Relaxed surfaces of ErNiZnSi2 (I-4m2)

Miller indices refer to the conventional cell with roughly a = 3.9 Å, c = 10.1 Å. A slab's termination, or an adsorbate's site, needn't be the most stable one. Unless it was free, the lattice is the bulk crystal's, which may come from another functional.

A (112) slab (6 Er, 6 Ni, 12 Si and 6 Zn atoms), relaxed in r2SCAN:
30
Lattice="5.5291 0 0 0 5.7327 0 0 0 28.5158" pbc="T T F"
Si 0.085 3.328 7.643
Zn 3.962 1.562 7.907
Er 2.754 4.402 8.269
Ni 1.379 1.595 8.373
Si 5.476 5.477 8.572
Si 2.853 2.028 10.056
Zn 1.338 0.219 10.536
Ni 4.184 0.193 10.664
Er 0.008 3.106 10.65
Si 2.752 4.104 11.179
Si 0.039 0.705 12.475
Er 2.777 1.73 13.045
Zn 4.154 4.611 13.043
Ni 1.4 4.6 13.08
Si 0.015 2.755 13.599
Si 2.78 5.111 14.917
Ni 4.165 3.266 15.436
Er 0.013 0.403 15.471
Zn 1.389 3.255 15.473
Si 2.803 1.428 16.041
Si 5.516 3.762 17.337
Ni 1.419 1.94 17.852
Er 2.772 4.759 17.865
Zn 4.102 1.914 17.98
Si 0.089 0.105 18.46
Si 2.711 2.389 19.944
Ni 4.143 0.538 20.143
Er 5.519 3.464 20.247
Zn 1.197 0.571 20.609
Si 2.849 4.538 20.872

A (103) slab (6 Er, 6 Ni, 12 Si and 6 Zn atoms), relaxed in r2SCAN with the first 10 atoms held:
30
Lattice="3.9096 0 0 -1.9548 7.7209 0 0 0 29.2666" pbc="T T F"
Ni 0 3.415 12.726
Si 0 1.057 12.977
Er 0 6.533 13.362
Si 1.955 4.289 13.746
Zn 1.955 1.93 13.998
Ni 0 0.446 15.269
Si 1.955 5.808 15.52
Er 0 3.564 15.905
Si 1.955 1.319 16.289
Zn 0 6.682 16.541
Si 0.001 6.911 7.94
Ni 1.956 1.57 8.034
Si 0.001 2.659 8.399
Er 1.955 4.857 8.38
Zn 0.001 0.217 8.794
Ni 0 6.323 10.309
Si 0 3.966 10.4
Er 1.955 1.744 10.774
Si 1.955 7.262 11.17
Zn 1.955 4.877 11.454
Ni 1.955 5.19 17.809
Si 1.954 2.838 18.078
Er 0 0.564 18.393
Si 0 6.041 18.831
Zn 0 3.63 19.168
Ni 1.954 2.256 20.378
Si -0.001 7.535 20.666
Er 1.955 5.283 20.904
Zn -0.001 0.934 21.372
Si -0.001 3.269 21.557

A (110) slab (12 Er, 12 Ni, 24 Si and 12 Zn atoms), relaxed in r2SCAN:
60
Lattice="5.5291 0 0 0 10.0441 0 0 0 31.8672" pbc="T T F"
Si 2.679 1.149 7.749
Si 2.85 8.895 7.749
Er 0 0 7.821
Zn 4.367 2.646 8.714
Zn 1.162 7.399 8.714
Ni 1.352 2.383 9.141
Ni 4.178 7.661 9.141
Si 2.833 3.831 10.2
Si 2.696 6.213 10.2
Er 0 5.022 10.371
Er 2.765 0 10.513
Si 5.442 1.188 10.465
Si 0.087 8.856 10.465
Zn 1.444 2.552 11.721
Zn 4.085 7.492 11.721
Ni 4.096 2.522 11.844
Ni 1.433 7.522 11.844
Si 0.018 3.852 13.125
Er 2.765 5.022 13.112
Si 5.511 6.192 13.125
Er 0 0 13.209
Si 2.735 1.175 13.205
Si 2.794 8.87 13.205
Zn 4.172 2.514 14.542
Zn 1.357 7.53 14.542
Ni 1.356 2.511 14.575
Ni 4.173 7.533 14.575
Si 2.759 3.857 15.901
Er 0 5.022 15.905
Si 2.77 6.187 15.901
Er 2.765 0 15.963
Si 5.524 1.165 15.966
Si 0.005 8.879 15.966
Zn 1.407 2.508 17.325
Ni 4.12 2.511 17.292
Ni 1.409 7.533 17.292
Zn 4.122 7.536 17.325
Si 2.782 1.17 18.742
Si 5.5 3.848 18.662
Er 2.765 5.022 18.658
Si 0.03 6.197 18.662
Si 2.747 8.874 18.742
Er 0 0 18.755
Ni 1.331 2.5 20.023
Ni 4.198 7.544 20.023
Zn 4.209 2.47 20.146
Zn 1.32 7.575 20.146
Si 2.677 3.834 21.402
Er 0 5.022 21.354
Si 2.852 6.21 21.402
Er 2.765 0 21.496
Si 0.068 1.191 21.667
Si 5.461 8.853 21.667
Ni 4.116 2.639 22.726
Ni 1.413 7.405 22.726
Zn 1.603 2.377 23.153
Zn 3.926 7.668 23.153
Er 2.765 5.022 24.046
Si 5.444 3.873 24.118
Si 0.086 6.171 24.118

A (114) slab (12 Er, 12 Ni, 24 Si and 12 Zn atoms), relaxed in r2SCAN with the first 22 atoms held:
60
Lattice="7.9646 0 0 -3.8383 10.3706 0 0 0 26.4324" pbc="T T F"
Er 2.207 3.765 11.357
Er 0.288 8.95 11.357
Si 3.903 1.445 12.222
Si 1.984 6.63 12.222
Ni 6.189 0.817 12.287
Zn 5.23 3.41 12.287
Ni 4.27 6.002 12.287
Zn 3.311 8.595 12.287
Si -0.449 2.782 12.352
Si -2.368 7.967 12.352
Er 1.247 0.462 13.216
Er -0.672 5.647 13.216
Zn 4.27 0.107 14.146
Ni 3.311 2.699 14.146
Si 1.024 3.327 14.081
Zn 2.351 5.292 14.146
Ni 1.391 7.885 14.146
Si -0.895 8.512 14.081
Si 4.637 4.664 14.21
Si 2.718 9.849 14.21
Er 6.333 2.344 15.075
Er 4.414 7.529 15.075
Er 0.125 0.081 7.891
Si -0.321 2.798 8.432
Zn -0.716 10.148 8.354
Si -2.182 8.204 8.469
Si 1.602 9.362 8.478
Si 3.455 4.084 8.556
Ni 2.03 2.24 8.723
Zn 1.161 4.632 8.677
Ni 0.068 7.709 8.904
Er 5.113 1.89 9.517
Er 3.194 7.073 9.48
Si 4.878 4.739 10.283
Zn -1.796 6.74 10.331
Ni -0.804 4.11 10.416
Si 0.51 6.082 10.447
Si 2.9 9.95 10.37
Si 2.428 0.83 10.456
Zn 0.159 1.557 10.463
Ni -2.792 9.33 10.541
Ni 0.458 4.661 15.872
Si 0.068 0 15.988
Si -1.812 5.149 15.99
Zn -0.563 7.185 15.973
Ni -1.496 9.736 16.024
Si 3.663 1.344 16.141
Zn 1.38 2.005 16.09
Si 1.789 6.595 16.063
Er 3.418 4.21 16.914
Er 1.496 9.4 16.937
Ni 7.333 1.505 17.559
Ni 5.522 6.492 17.71
Zn 4.595 8.848 17.78
Si 5.128 1.835 17.878
Si 0.656 3.403 17.903
Si 3.187 6.92 17.959
Si -1.031 8.436 18.005
Zn 6.253 3.956 18.158
Er 0.418 6.1 18.532
